Relaxed structures from a DFT study of S at the asymmetric 104° grain boundary (2 -3 5)/(-1 0 -1) in MnP-type NiSi

They can include metastable forms and reference structures, such as a clean host or a free molecule. Learned potentials proposed many of the starting structures, and made any amorphous part.

The guest in the perfect crystal (Ni72SSi72), relaxed in r2SCAN:
145
Lattice="12.5625 0 0 3.4663 12.0748 0 0.1865 -5.8063 11.2966" pbc="T T T"
Si 5.467 5.294 0.34
Si 8.118 7.308 0.314
Si 10.785 9.32 0.323
Si 12.771 1.157 0.363
Si 2.868 3.293 0.41
Si 13.443 11.281 0.392
Si 5.47 -0.296 0.976
Si 8.129 1.726 0.985
Si 10.793 3.772 0.993
Si 13.5 5.786 1.024
Si 3.598 7.776 0.979
Si 6.265 9.76 0.966
Ni 7.742 -0.543 1.131
Ni 10.437 1.478 1.117
Ni 13.109 3.482 1.13
Ni 3.228 5.519 1.138
Ni 9.444 5.543 1.148
Ni 5.873 7.505 1.114
Ni 8.539 9.518 1.107
Ni 1.46 -0.524 1.197
Ni 4.153 1.511 1.22
Ni 6.784 3.542 1.181
Ni 12.109 7.569 1.172
Ni 14.798 9.546 1.218
Ni 3.73 -0.761 2.534
Ni 6.42 1.253 2.548
Ni 9.075 3.26 2.526
Ni 11.738 5.283 2.523
Ni 9.974 -0.708 2.619
Ni 12.66 1.306 2.591
Ni 2.783 3.321 2.631
Ni 5.44 5.323 2.603
Ni 8.092 7.324 2.575
Ni 14.424 7.298 2.555
Ni 4.524 9.297 2.552
Ni 10.75 9.35 2.581
Si 10.369 7.078 2.725
Si 13.039 9.099 2.732
Si 12.265 -0.969 2.762
Si 2.394 1.052 2.751
Si 5.068 3.059 2.771
Si 7.719 5.064 2.754
Si 7.726 -0.518 3.389
Si 10.41 1.509 3.378
Si 13.078 3.523 3.376
Si 3.197 5.542 3.4
Si 5.843 7.538 3.381
Si 8.503 9.537 3.369
Si 2.572 -1.995 4.089
Si 5.23 0.021 4.084
Si 7.918 2.037 4.102
Si 10.583 4.045 4.089
Si 13.251 6.047 4.08
Si 3.368 8.067 4.128
Si 10.574 -1.531 4.709
Si 13.286 0.521 4.665
Si 3.395 2.495 4.745
Si 6.059 4.511 4.736
Si 8.697 6.516 4.707
Si 11.347 8.517 4.683
Ni 13.659 8.275 4.831
Ni 0.299 -1.754 4.882
Ni 6.531 -1.754 4.919
Ni 2.989 0.222 4.873
Ni 9.238 0.27 4.944
Ni 5.68 2.237 4.888
Ni 11.92 2.298 4.932
Ni 8.344 4.249 4.882
Ni 14.586 4.295 4.936
Ni 10.987 6.255 4.853
Ni 7.338 8.311 4.943
Ni 4.697 6.311 4.97
Ni 8.77 -2.018 6.228
Ni 5.211 0.045 6.343
Ni 11.576 0.052 6.301
Ni 1.656 2.019 6.286
Ni 4.328 4.036 6.315
Ni 6.988 6.033 6.32
Ni 13.233 6.054 6.333
Ni 9.621 8.033 6.279
Ni 2.557 -1.983 6.373
Ni 7.914 2.046 6.364
Ni 10.575 4.07 6.354
Ni 15.89 8.049 6.436
Si 4.826 -2.226 6.507
Si 7.47 -0.202 6.491
Si 10.194 1.818 6.501
Si 12.858 3.805 6.513
Si 2.957 5.816 6.525
Si 5.629 7.812 6.549
Si 13.453 8.249 7.03
S 12.955 -1.602 7.066
Si 3.01 0.29 7.126
Si 5.661 2.262 7.142
Si 8.324 4.264 7.144
Si 10.951 6.273 7.106
Si 10.097 -0.956 7.744
Si 7.655 -3.264 7.84
Si 13.075 0.881 7.879
Si 3.165 2.802 7.866
Si 5.84 4.785 7.876
Si 8.491 6.809 7.874
Si 11.565 -2.796 8.334
Si 3.209 -2.808 8.488
Si 5.794 -0.775 8.475
Si 8.521 1.214 8.496
Si 11.208 3.27 8.487
Si 13.863 5.262 8.47
Ni 8.041 -1.067 8.641
Ni 10.844 1.015 8.637
Ni 5.459 -3.049 8.65
Ni 1.885 -0.941 8.69
Ni 4.497 1.04 8.71
Ni 7.171 3.02 8.702
Ni 13.499 3.028 8.661
Ni 3.595 5.018 8.653
Ni 9.831 5.04 8.704
Ni 6.244 6.993 8.665
Ni 12.443 7.012 8.667
Si 3.944 7.322 8.652
Ni 10.393 -1.245 10.038
Ni 1.677 -3.264 10.119
Ni 7.621 -3.25 10.12
Ni 4.138 -1.28 10.086
Ni 6.792 0.725 10.064
Ni 13.077 0.866 10.124
Ni 9.475 2.739 10.057
Ni 3.159 2.783 10.136
Ni 5.83 4.79 10.137
Ni 12.139 4.76 10.077
Ni 14.753 6.596 10.116
Ni 8.507 6.803 10.136
Si 9.776 -3.692 10.283
Si 2.802 0.529 10.298
Si 5.445 2.531 10.289
Si 8.113 4.536 10.282
Si 10.769 6.538 10.3
Si 12.952 -1.312 10.354
Ni 11.865 -3.163 10.45
Si 5.448 -3.053 10.931
Si 8.14 -1.048 10.893
Si 10.804 0.962 10.895
Si 13.477 3.019 10.936
Si 3.583 4.948 10.943
Si 2.846 -5.081 10.952

The guest in the perfect crystal (Ni72SSi72), relaxed in r2SCAN:
145
Lattice="12.5625 0 0 3.4663 12.0748 0 0.1865 -5.8063 11.2966" pbc="T T T"
Si 12.169 1.871 0.044
Si 2.787 3.413 0.378
Si 5.398 5.285 0.367
Si 8.09 7.295 0.368
Si 10.768 9.344 0.364
Si 13.425 11.325 0.405
Si 5.443 -0.304 0.978
Si 7.983 1.747 0.968
Si 10.759 3.736 1.046
Si 13.467 5.908 0.973
Si 3.567 7.76 0.977
Si 6.289 9.678 1.007
Ni 10.184 1.468 1.125
Ni 1.567 1.692 1.099
Ni 7.713 -0.529 1.161
Ni 4.096 1.485 1.194
Ni 6.691 3.537 1.214
Ni 13.055 3.768 1.156
Ni 3.162 5.533 1.17
Ni 9.411 5.538 1.214
Ni 5.845 7.458 1.164
Ni 12.086 7.618 1.22
Ni 8.551 9.506 1.156
Ni 14.767 9.553 1.194
Ni 4.918 11.357 1.245
Ni 3.787 -0.857 2.598
Ni 6.348 1.225 2.589
Ni 9.008 3.259 2.569
Ni 5.396 5.289 2.64
Ni 11.701 5.311 2.585
Ni 8.078 7.306 2.63
Ni 14.417 7.315 2.602
Ni 4.527 9.182 2.6
Ni 10.771 9.339 2.642
Ni 9.944 -0.727 2.666
S 12.919 0.738 2.661
Ni 2.719 3.313 2.681
Si 5.003 3.028 2.8
Si 7.673 5.054 2.786
Si 10.352 7.089 2.785
Si 13.04 9.086 2.816
Si 12.151 -1.281 2.869
Si 2.66 0.994 2.934
Si 7.71 -0.528 3.429
Si 10.294 1.505 3.411
Si 13.038 3.611 3.441
Si 3.158 5.512 3.429
Si 5.847 7.467 3.444
Si 8.551 9.489 3.442
Si 2.554 -2.043 4.137
Si 7.866 2.009 4.143
Si 10.559 4.002 4.118
Si 13.234 6.073 4.14
Si 5.263 -0.044 4.169
Si 3.363 8.008 4.193
Si 10.559 -1.547 4.812
Si 3.362 2.498 4.815
Si 6.027 4.465 4.763
Si 8.69 6.485 4.768
Si 11.387 8.499 4.779
Ni 5.641 2.202 4.93
Ni 8.308 4.221 4.911
Ni 10.977 6.235 4.902
Ni 13.671 8.263 4.948
Ni 0.297 -1.847 4.979
Ni 6.583 -1.779 5.008
Ni 3.015 0.182 4.98
Ni 9.2 0.247 5.008
Si 13.297 0.405 4.985
Ni 11.876 2.275 4.981
Ni 14.567 4.305 5.008
Ni 4.666 6.25 5.004
Ni 7.343 8.282 4.987
Ni 1.64 2.022 6.349
Ni 6.954 6.002 6.344
Ni 9.633 8.021 6.328
Ni 2.527 -1.993 6.4
Ni 8.855 -2.044 6.373
Ni 5.21 0.013 6.417
Ni 11.493 -0.04 6.367
Ni 7.872 2.026 6.41
Ni 4.307 4.005 6.353
Ni 10.532 4.044 6.396
Ni 13.214 6.072 6.401
Ni 15.887 8.071 6.448
Si 4.815 -2.253 6.544
Si 5.607 7.81 6.545
Si 7.493 -0.24 6.575
Si 10.156 1.782 6.571
Si 12.814 3.805 6.556
Si 2.942 5.809 6.583
Si 12.837 -1.807 7.245
Si 2.968 0.236 7.215
Si 5.632 2.234 7.19
Si 8.294 4.239 7.177
Si 10.957 6.249 7.164
Si 13.649 8.272 7.221
Si 7.663 -3.287 7.883
Si 10.351 -1.267 7.945
Si 13.027 0.773 7.897
Si 3.149 2.774 7.916
Si 5.811 4.76 7.902
Si 8.478 6.782 7.88
Si 3.161 -2.807 8.498
Si 5.827 -0.81 8.528
Si 8.502 1.203 8.542
Si 11.161 3.23 8.531
Si 13.817 5.228 8.501
Si 3.954 7.244 8.56
Ni 5.423 -3.073 8.663
Ni 8.1 -1.066 8.695
Ni 1.802 -0.986 8.734
Ni 4.479 0.999 8.748
Ni 10.786 0.966 8.698
Ni 13.447 2.984 8.673
Ni 3.552 4.985 8.696
Ni 9.796 5.02 8.74
Ni 6.23 6.99 8.664
Ni 12.447 7.031 8.73
Ni 11.683 -3.045 8.848
Ni 7.139 3.001 8.753
Ni 7.58 -3.252 10.134
Ni 1.494 -3.205 10.053
Ni 4.088 -1.263 10.072
Ni 6.77 0.701 10.105
Ni 13.016 0.85 10.143
Ni 9.445 2.73 10.113
Ni 12.111 4.767 10.101
Ni 14.682 6.721 10.087
Ni 8.47 6.796 10.146
Ni 10.332 -1.238 10.192
Ni 3.142 2.811 10.167
Ni 5.774 4.725 10.159
Si 9.839 -3.502 10.295
Si 12.64 -1.4 10.299
Si 2.739 0.548 10.304
Si 5.415 2.478 10.33
Si 8.081 4.519 10.319
Si 10.742 6.544 10.307
Si 2.808 -5.245 10.876
Si 5.372 -3.048 10.929
Si 13.439 3.022 10.932
Si 8.084 -1.057 10.96
Si 10.774 0.977 10.966
Si 3.541 5.043 10.957
